Relaxed structures from a DFT study of one Cd atom on free-standing monolayer 1H-WSe2 with one W vacancy

They can include metastable forms and reference structures, such as a clean host or a free molecule. Learned potentials proposed many of the starting structures, and made any amorphous part.

A slab (CdSe54W26), relaxed in r2SCAN+rVV10:
81
Lattice="14.8463 8.5715 0 -14.8463 8.5715 0 0 0 17" pbc="T T F"
Se -8.213 4.747 5.443
Se 8.212 4.746 5.444
Se -13.084 7.558 5.372
Se -9.851 7.606 5.435
Se 6.58 7.603 5.449
Se 9.854 7.607 5.435
Se 13.092 7.559 5.378
Se -4.974 10.461 5.443
Se -1.659 10.475 5.431
Se 1.654 10.475 5.429
Se 4.972 10.46 5.439
Se -3.37 13.283 5.407
Se 3.369 13.282 5.405
Se -0.001 13.359 5.393
Se -3.238 1.894 5.521
Se 3.229 1.891 5.524
Se -4.925 4.748 5.467
Se 4.922 4.746 5.466
Se -1.642 4.77 5.508
Se 1.635 4.764 5.509
Se -6.582 7.605 5.452
Se -3.294 7.62 5.459
Se -0.002 7.618 5.467
Se 3.29 7.619 5.456
Se -8.276 10.472 5.455
Se 8.273 10.472 5.453
Se -0.009 1.779 5.716
W -1.724 14.295 7.017
W 1.725 14.29 7.019
W 4.931 2.848 7.142
W -9.869 5.698 7.096
W -6.58 5.703 7.123
W -3.307 5.735 7.145
W 3.303 5.734 7.141
W 6.577 5.702 7.122
W 9.868 5.699 7.097
W -11.506 8.507 7.119
W 11.504 8.514 7.125
W -8.225 8.565 7.117
W -4.949 8.57 7.12
W -1.65 8.592 7.12
W 1.647 8.591 7.119
W 4.946 8.569 7.116
W 8.223 8.565 7.114
W -6.618 11.417 7.115
W -3.317 11.412 7.101
W -0.002 11.449 7.074
W 3.315 11.41 7.098
W 6.615 11.417 7.113
W 9.91 11.42 7.141
W -1.618 2.91 7.22
W 1.608 2.908 7.23
W -0.002 5.742 7.168
Se -13.197 7.627 8.67
Se 13.198 7.642 8.667
Se -3.31 13.332 8.747
Se 3.311 13.326 8.746
Se 0 13.413 8.674
Se -4.946 4.756 8.806
Se -1.667 4.837 8.847
Se 1.666 4.84 8.847
Se 4.942 4.756 8.804
Se -9.851 7.587 8.781
Se -6.587 7.609 8.79
Se 3.296 7.649 8.794
Se 6.584 7.609 8.786
Se 9.847 7.589 8.781
Se -3.298 7.65 8.798
Se -0.001 7.667 8.802
Se -11.563 10.437 8.81
Se 11.558 10.442 8.811
Se -8.253 10.465 8.793
Se -4.959 10.478 8.781
Se -1.64 10.513 8.767
Se 1.638 10.512 8.765
Se 4.956 10.475 8.778
Se 8.248 10.464 8.791
Se -6.612 13.322 8.779
Se 6.609 13.32 8.778
Se -0.001 2.111 8.999
Cd 0.019 0.086 11.628

A slab (CdSe54W26), relaxed in r2SCAN+rVV10:
81
Lattice="14.8463 8.5715 0 -14.8463 8.5715 0 0 0 17" pbc="T T F"
Se 0.019 2.134 6.793
Se 8.21 4.744 6.829
Se -8.221 4.752 6.833
Se -4.933 4.752 6.826
Se 4.938 4.769 6.826
Se -1.66 4.864 6.811
Se 1.671 4.866 6.813
Se -13.054 7.542 6.787
Se -9.839 7.602 6.818
Se -6.586 7.607 6.825
Se -3.304 7.646 6.829
Se 6.578 7.618 6.829
Se 9.809 7.586 6.811
Se 0.002 7.669 6.829
Se 3.304 7.659 6.823
Se -8.26 10.47 6.829
Se -4.976 10.461 6.823
Se -1.657 10.491 6.826
Se 1.654 10.499 6.829
Se 4.971 10.48 6.825
Se 8.269 10.476 6.826
Se -3.374 13.272 6.813
Se 3.348 13.3 6.818
Se -1.834 16.068 6.793
Se -3.238 1.875 6.876
Se 3.287 1.904 6.854
Se -0.001 13.353 6.854
Cd -0.028 0.021 8.501
W -4.931 2.853 8.497
W 4.947 2.866 8.498
W -1.61 3.011 8.498
W 1.687 3.006 8.498
W -9.869 5.703 8.498
W -6.573 5.707 8.497
W -3.308 5.747 8.497
W 6.576 5.712 8.497
W 9.85 5.691 8.498
W 0.001 5.776 8.498
W 3.312 5.769 8.497
W -11.452 8.541 8.499
W 11.438 8.469 8.498
W -8.223 8.561 8.498
W -4.959 8.573 8.497
W -1.654 8.601 8.497
W 1.658 8.604 8.497
W 4.948 8.588 8.497
W 8.221 8.571 8.497
W -6.618 11.414 8.497
W -3.335 11.399 8.498
W -0.004 11.434 8.498
W 3.326 11.421 8.498
W 6.622 11.419 8.497
W -1.754 14.187 8.498
W 1.728 14.227 8.499
Se -3.238 1.875 10.12
Se 3.287 1.905 10.143
Se -0.001 13.352 10.143
Se 0.019 2.135 10.205
Se 8.21 4.743 10.166
Se -8.22 4.751 10.162
Se -4.933 4.752 10.168
Se 4.938 4.769 10.169
Se -1.661 4.864 10.184
Se 1.671 4.866 10.183
Se -13.052 7.542 10.213
Se -9.838 7.601 10.179
Se -6.585 7.607 10.169
Se -3.304 7.646 10.166
Se 6.578 7.618 10.166
Se 9.809 7.586 10.184
Se 0.002 7.67 10.166
Se 3.304 7.659 10.172
Se -8.26 10.47 10.167
Se -4.976 10.461 10.171
Se -1.657 10.49 10.169
Se 1.654 10.498 10.167
Se 4.971 10.48 10.17
Se 8.269 10.476 10.168
Se -3.374 13.271 10.183
Se 3.349 13.299 10.179
Se -1.834 16.067 10.206

A slab (CdSe54W26), relaxed in r2SCAN+rVV10:
81
Lattice="14.8463 8.5715 0 -14.8463 8.5715 0 0 0 17" pbc="T T F"
Se 0.029 2.059 5.726
Se -1.629 4.859 5.745
Se -3.232 1.885 5.761
Se 4.966 4.74 5.796
Se -8.216 4.759 5.802
Se -4.915 4.76 5.773
Se 1.695 4.83 5.77
Se -9.877 7.604 5.835
Se -6.574 7.613 5.792
Se -3.276 7.648 5.777
Se 3.334 7.644 5.788
Se 6.614 7.609 5.785
Se 9.875 7.585 5.756
Se 0.036 7.664 5.781
Se -8.245 10.464 5.802
Se -4.938 10.475 5.788
Se -1.615 10.493 5.789
Se 1.685 10.498 5.807
Se 4.988 10.482 5.794
Se 8.281 10.469 5.773
Se -6.585 13.318 5.795
Se -3.284 13.319 5.782
Se 3.339 13.333 5.837
Se 0.05 13.353 5.842
Se -1.66 16.16 5.791
Se -11.578 10.421 5.86
Se 1.572 16.214 6.002
W -4.899 2.843 7.424
W -1.576 2.956 7.383
W -3.277 5.743 7.438
W 0.03 5.76 7.436
W 11.551 8.498 7.388
W 8.267 8.569 7.441
W 1.64 2.952 7.452
W -9.844 5.701 7.496
W -6.553 5.704 7.455
W 3.34 5.745 7.455
W 6.615 5.706 7.458
W -8.205 8.565 7.473
W -4.924 8.573 7.453
W -1.624 8.59 7.452
W 1.685 8.591 7.461
W 4.984 8.578 7.459
W -9.888 11.413 7.476
W -6.587 11.418 7.463
W -3.279 11.412 7.451
W 0.026 11.429 7.481
W 3.351 11.414 7.48
W 6.648 11.419 7.458
W -1.648 14.229 7.484
W -4.934 14.28 7.454
W 1.71 14.253 7.541
W -11.518 8.486 7.551
Se -1.443 16.232 8.938
Se -3.191 1.876 9.03
Se 0.032 1.959 9.025
Se 3.271 1.901 9.129
Se -8.18 4.742 9.136
Se -4.896 4.739 9.106
Se -1.621 4.809 9.1
Se 1.679 4.835 9.122
Se 4.967 4.758 9.129
Se -6.551 7.604 9.128
Se -3.272 7.63 9.117
Se 0.027 7.643 9.118
Se 3.335 7.638 9.129
Se 6.629 7.615 9.119
Se 9.92 7.619 9.109
Se -8.232 10.469 9.138
Se -4.933 10.468 9.124
Se -1.633 10.471 9.134
Se 1.685 10.475 9.142
Se 5.008 10.466 9.136
Se 8.311 10.47 9.111
Se -6.585 13.326 9.124
Se -3.302 13.305 9.13
Se -9.805 7.595 9.172
Se 0.026 13.322 9.166
Se 3.378 13.29 9.174
Se -13.032 7.529 9.288
Cd -2.711 15.459 11.274

A slab (CdSe54W26), relaxed in r2SCAN+rVV10:
81
Lattice="14.8463 8.5715 0 -14.8463 8.5715 0 0 0 17" pbc="T T F"
Se -0.021 2.134 6.795
Se -8.212 4.742 6.835
Se 8.218 4.749 6.838
Se -4.94 4.768 6.832
Se 4.931 4.751 6.832
Se -1.673 4.865 6.818
Se 1.658 4.863 6.816
Se 13.05 7.539 6.788
Se -9.81 7.584 6.816
Se -6.58 7.616 6.835
Se 3.302 7.644 6.835
Se 6.583 7.605 6.831
Se 9.836 7.599 6.822
Se -3.306 7.658 6.829
Se -0.004 7.668 6.835
Se -8.271 10.474 6.832
Se -4.973 10.478 6.831
Se -1.656 10.496 6.834
Se 1.655 10.488 6.832
Se 4.974 10.459 6.829
Se 8.258 10.468 6.834
Se -3.352 13.297 6.822
Se 3.372 13.269 6.818
Se 1.833 16.065 6.795
Se -3.29 1.903 6.857
Se 3.236 1.874 6.88
Se -0.001 13.35 6.857
Cd 0.024 0.019 8.499
W -4.949 2.865 8.503
W 4.929 2.851 8.503
W -1.69 3.004 8.502
W 1.608 3.009 8.502
W -9.852 5.69 8.503
W -6.578 5.71 8.503
W 3.305 5.745 8.503
W 6.571 5.705 8.504
W 9.866 5.701 8.503
W -3.314 5.767 8.503
W -0.003 5.774 8.503
W -11.44 8.467 8.502
W 11.449 8.539 8.501
W -8.223 8.569 8.503
W -4.95 8.586 8.504
W -1.66 8.602 8.503
W 1.652 8.599 8.503
W 4.956 8.571 8.504
W 8.221 8.559 8.503
W -6.625 11.417 8.503
W -3.328 11.419 8.503
W 0.002 11.432 8.502
W 3.333 11.397 8.503
W 6.616 11.412 8.503
W -1.731 14.225 8.501
W 1.752 14.186 8.502
Se -3.289 1.902 10.146
Se 3.236 1.873 10.125
Se -0.002 13.351 10.146
Se -0.021 2.131 10.207
Se -8.213 4.742 10.171
Se 8.218 4.75 10.168
Se -4.94 4.767 10.174
Se 4.931 4.75 10.174
Se -1.673 4.864 10.188
Se 1.658 4.861 10.189
Se 13.052 7.54 10.212
Se -9.811 7.584 10.189
Se -6.58 7.616 10.172
Se 3.302 7.644 10.172
Se 6.584 7.605 10.175
Se 9.837 7.6 10.182
Se -3.306 7.657 10.178
Se -0.004 7.667 10.172
Se -8.272 10.474 10.174
Se -4.973 10.478 10.175
Se -1.656 10.497 10.172
Se 1.654 10.489 10.174
Se 4.974 10.459 10.178
Se 8.258 10.468 10.172
Se -3.35 13.298 10.182
Se 3.371 13.27 10.188
Se 1.831 16.066 10.207

A slab (CdSe54W26), relaxed in r2SCAN+rVV10:
81
Lattice="14.8463 8.5715 0 -14.8463 8.5715 0 0 0 17" pbc="T T F"
Cd -0.004 15.325 5.293
Se -13.075 7.561 8.04
Se -9.847 7.611 8.133
Se 9.851 7.611 8.144
Se 13.094 7.569 8.08
Se -1.658 10.472 8.143
Se 1.654 10.472 8.141
Se -3.378 13.282 8.109
Se -0.005 13.345 8.092
Se 3.376 13.28 8.101
Se -3.233 1.893 8.246
Se 3.236 1.899 8.228
Se -8.208 4.747 8.152
Se -4.921 4.747 8.184
Se 8.209 4.749 8.156
Se -1.637 4.763 8.23
Se 1.636 4.769 8.225
Se 4.922 4.751 8.18
Se -6.578 7.605 8.162
Se -3.291 7.618 8.175
Se -0.001 7.618 8.184
Se 3.29 7.62 8.173
Se 6.579 7.607 8.165
Se -8.274 10.476 8.164
Se -4.973 10.461 8.153
Se 4.973 10.46 8.151
Se 8.276 10.475 8.169
Se 0.003 1.781 8.416
W -1.726 14.299 9.707
W 1.72 14.303 9.692
W -9.868 5.705 9.796
W -6.579 5.704 9.835
W 6.577 5.705 9.836
W 9.866 5.704 9.806
W -11.497 8.514 9.825
W 11.493 8.51 9.847
W -8.225 8.568 9.823
W -4.947 8.572 9.832
W -1.649 8.592 9.836
W 1.647 8.593 9.835
W 4.945 8.573 9.832
W 8.223 8.567 9.829
W -6.616 11.419 9.825
W -3.316 11.414 9.809
W -0.001 11.449 9.788
W 3.314 11.415 9.805
W 6.614 11.42 9.825
W -4.934 2.85 9.862
W -1.609 2.902 9.948
W 1.612 2.904 9.934
W 4.934 2.85 9.853
W -3.305 5.734 9.861
W -0.001 5.743 9.886
W 3.303 5.735 9.859
Se -13.238 7.669 11.315
Se 13.211 7.652 11.354
Se -3.303 13.339 11.449
Se 3.297 13.346 11.438
Se 0.002 13.428 11.366
Se -4.947 4.76 11.522
Se 4.943 4.757 11.52
Se -9.853 7.589 11.486
Se -6.588 7.613 11.499
Se 6.582 7.612 11.502
Se 9.841 7.586 11.498
Se -3.298 7.652 11.512
Se 0 7.669 11.519
Se 3.296 7.651 11.511
Se -11.562 10.437 11.517
Se 11.559 10.44 11.531
Se -8.251 10.465 11.502
Se -4.956 10.481 11.491
Se -1.642 10.517 11.479
Se 1.641 10.518 11.478
Se 4.952 10.484 11.489
Se 8.245 10.466 11.506
Se -6.61 13.322 11.49
Se 6.603 13.326 11.487
Se -1.666 4.837 11.564
Se 1.665 4.832 11.56
Se 0 2.095 11.707

A slab (CdSe54W26), relaxed in r2SCAN+rVV10:
81
Lattice="14.8463 8.5715 0 -14.8463 8.5715 0 0 0 17" pbc="T T F"
Cd 0.625 15.786 5.693
Se -1.825 16.045 7.562
Se 9.818 7.58 7.733
Se -3.265 1.897 7.765
Se -0.022 2.005 7.836
Se 4.915 4.719 7.832
Se -4.953 4.764 7.802
Se 1.647 4.797 7.827
Se -1.664 4.854 7.791
Se -6.617 7.608 7.835
Se -3.316 7.636 7.814
Se -0.003 7.643 7.817
Se 3.292 7.625 7.818
Se 6.564 7.595 7.795
Se -8.298 10.451 7.848
Se -4.989 10.452 7.808
Se -1.657 10.472 7.808
Se 1.657 10.477 7.824
Se 4.95 10.474 7.812
Se 8.242 10.47 7.781
Se -6.65 13.293 7.793
Se -3.359 13.261 7.757
Se 0.037 13.327 7.815
Se 6.589 13.332 7.839
Se -9.925 7.602 7.877
Se -11.63 10.412 7.948
Se 3.309 13.338 7.86
Se 1.41 16.302 8.271
W -1.626 2.947 9.418
W 9.863 5.695 9.421
W 11.528 8.482 9.354
W 8.228 8.558 9.439
W 9.909 11.407 9.436
W -1.69 14.247 9.373
W 4.922 2.84 9.535
W -6.588 5.697 9.492
W -3.316 5.734 9.478
W 3.301 5.734 9.495
W 6.574 5.696 9.473
W -0.006 5.75 9.488
W -8.248 8.553 9.523
W -4.962 8.569 9.489
W -1.662 8.582 9.481
W 1.647 8.582 9.489
W 4.948 8.569 9.476
W -6.625 11.409 9.485
W -3.33 11.4 9.465
W -0.009 11.424 9.483
W 3.313 11.408 9.5
W 6.611 11.407 9.477
W 4.958 14.273 9.538
W 1.601 2.959 9.558
W -11.488 8.49 9.643
W 1.676 14.215 9.569
Se -1.533 16.249 10.85
Se 11.609 10.411 11.034
Se 0.007 1.99 11.124
Se -4.933 4.718 11.137
Se -1.663 4.791 11.145
Se 8.242 4.761 11.127
Se 6.604 7.608 11.129
Se 9.902 7.604 11.075
Se 8.28 10.448 11.119
Se -1.67 10.482 11.144
Se -3.319 13.339 11.085
Se -0.062 13.34 11.141
Se 3.256 1.905 11.218
Se 4.942 4.768 11.168
Se 1.649 4.859 11.189
Se -6.579 7.595 11.168
Se -3.307 7.627 11.152
Se -0.013 7.646 11.155
Se 3.304 7.639 11.156
Se -8.252 10.469 11.18
Se -4.966 10.474 11.153
Se 1.641 10.477 11.158
Se 4.972 10.455 11.154
Se 3.333 13.27 11.212
Se 6.63 13.293 11.164
Se -9.809 7.57 11.252
Se 1.779 16.086 11.307

A slab (CdSe54W26), relaxed in r2SCAN+rVV10:
81
Lattice="14.8463 8.5715 0 -14.8463 8.5715 0 0 0 17" pbc="T T F"
Se -0.001 2.071 6.788
Se -8.209 4.742 6.831
Se 8.207 4.742 6.832
Se -4.934 4.758 6.831
Se -1.659 4.825 6.819
Se 1.658 4.825 6.819
Se 4.932 4.758 6.83
Se -12.993 7.522 6.79
Se 12.991 7.523 6.791
Se -9.803 7.59 6.813
Se -6.568 7.606 6.825
Se -3.291 7.639 6.827
Se 3.29 7.639 6.827
Se 6.566 7.607 6.826
Se 9.801 7.59 6.815
Se -0.001 7.651 6.834
Se -8.253 10.467 6.828
Se -4.966 10.462 6.831
Se -1.646 10.497 6.827
Se 1.643 10.497 6.828
Se 4.964 10.462 6.831
Se 8.251 10.467 6.829
Se -3.379 13.276 6.813
Se 3.377 13.276 6.812
Se -3.288 1.898 6.856
Se 3.287 1.899 6.854
Se -0.002 13.403 6.874
W -1.667 2.959 8.501
W 1.665 2.959 8.5
W -9.85 5.688 8.498
W -6.572 5.709 8.499
W -3.298 5.745 8.499
W -0.001 5.748 8.5
W 3.297 5.745 8.499
W 6.57 5.709 8.5
W 9.848 5.688 8.499
W -11.407 8.533 8.498
W 11.405 8.533 8.5
W -8.201 8.559 8.499
W -4.941 8.565 8.499
W -1.652 8.6 8.499
W 1.65 8.6 8.499
W 4.939 8.566 8.5
W 8.199 8.559 8.5
W -9.897 11.426 8.499
W -6.618 11.413 8.499
W -3.319 11.408 8.499
W -0.001 11.449 8.498
W 3.317 11.409 8.498
W 6.616 11.414 8.5
W 9.895 11.426 8.5
W -1.798 14.247 8.497
W 1.795 14.247 8.496
Cd 0.001 17.111 8.496
Se -3.289 1.898 10.145
Se 3.287 1.897 10.144
Se -0.001 13.405 10.119
Se -0.001 2.073 10.212
Se -8.21 4.743 10.168
Se 8.208 4.742 10.168
Se -4.934 4.759 10.168
Se -1.66 4.826 10.181
Se 1.658 4.826 10.18
Se 4.932 4.758 10.169
Se -12.995 7.524 10.202
Se 12.993 7.525 10.205
Se -9.804 7.589 10.183
Se -6.568 7.607 10.174
Se -3.291 7.64 10.171
Se 3.29 7.64 10.171
Se 6.566 7.607 10.174
Se 9.801 7.59 10.185
Se -0.001 7.652 10.164
Se -8.253 10.466 10.171
Se -4.966 10.462 10.167
Se -1.645 10.498 10.17
Se 1.643 10.498 10.169
Se 4.963 10.463 10.168
Se 8.251 10.467 10.172
Se -3.377 13.277 10.185
Se 3.375 13.278 10.184
